Computed properties of SrLa4 (I4/mmm)

The starting structure is a guess, made by putting other elements into another crystal's structure, and relaxing or resizing it with learned potentials.

Method
We optimised the atoms and lattice with plane-wave r2SCAN in our DFT code, keeping the symmetry. We then ran the hybrid HSE06 (our DFT code) on the result. For comparison we relaxed it with PBEsol (our DFT code) and the machine-learned potential PET-OMat-S.

Computing times, on virtual CPUs of a shared AMD EPYC server
Method | k-points | One run
r2SCAN (our DFT code) | 10×10×10 | 1.8 min on 1 CPU
r2SCAN (VASP) | 10×10×10 | not given
PBEsol (our DFT code) | 10×10×10 | 58 s on 1 CPU
r2SCAN+D3(BJ)+SOC (our DFT code) | 10×10×10 | 2.6 min on 2 CPUs
OFR2 (VASP) | 10×10×10 | not given
TM (VASP) | 10×10×10 | not given
HSE06 (our DFT code) | 10×10×10 | 48 s on 16 CPUs
PET-OMat-S | n/a | under 1 s on 1 CPU
One run is the wall time to compute the 5-atom cell from scratch, at fixed geometry with those k-points, plus any analysis of its bands, orbitals and charges, which differs between methods.

HSE06 tends to make a metal's bands too wide and its moments too large, so a GGA is often nearer to measurement. The density of states is a broadened average over interpolated bands, and can be 20% or more from the value at the Fermi level itself.

Properties
Property | Method and value
Formation energy (eV/atom) | r2SCAN gives 0.052, PBEsol gives 0.055, PET-OMat-S gives 0.053
Volume per atom (Å³) | r2SCAN gives 40.44, PBEsol gives 36.70, PET-OMat-S gives 39.93
Bulk modulus (GPa) | PBEsol gives 22, PET-OMat-S gives 19
Density of states at E_F (states/eV per atom) | r2SCAN gives 1.40, HSE06 gives 1.10, PBEsol gives 1.53
Shear modulus (GPa) | PBEsol gives 15, PET-OMat-S gives 10
Debye temperature from elasticity (K) | PBEsol gives 159, PET-OMat-S gives 133
Highest phonon at Γ (cm⁻¹) | PBEsol gives 96, PET-OMat-S gives 93

It has no band gap in r2SCAN, and the states at the Fermi level are mainly La d. It has none in HSE06 either.

Stability
At 0 K, PBEsol finds no imaginary vibration at the zone centre. In r2SCAN it is unstable against its elements.

Structure
The crystal is tetragonal (I4/mmm). Its primitive cell in extended XYZ format, in Å:
5
Lattice="0 -3.8196 0 -3.8196 0 0 1.9098 -1.9098 -13.8578" pbc="T T T"
Sr 0 0 0
La -1.91 -1.91 -8.269
La 0 -3.82 -5.589
La -1.91 -1.91 -3.125
La 0 -3.82 -10.733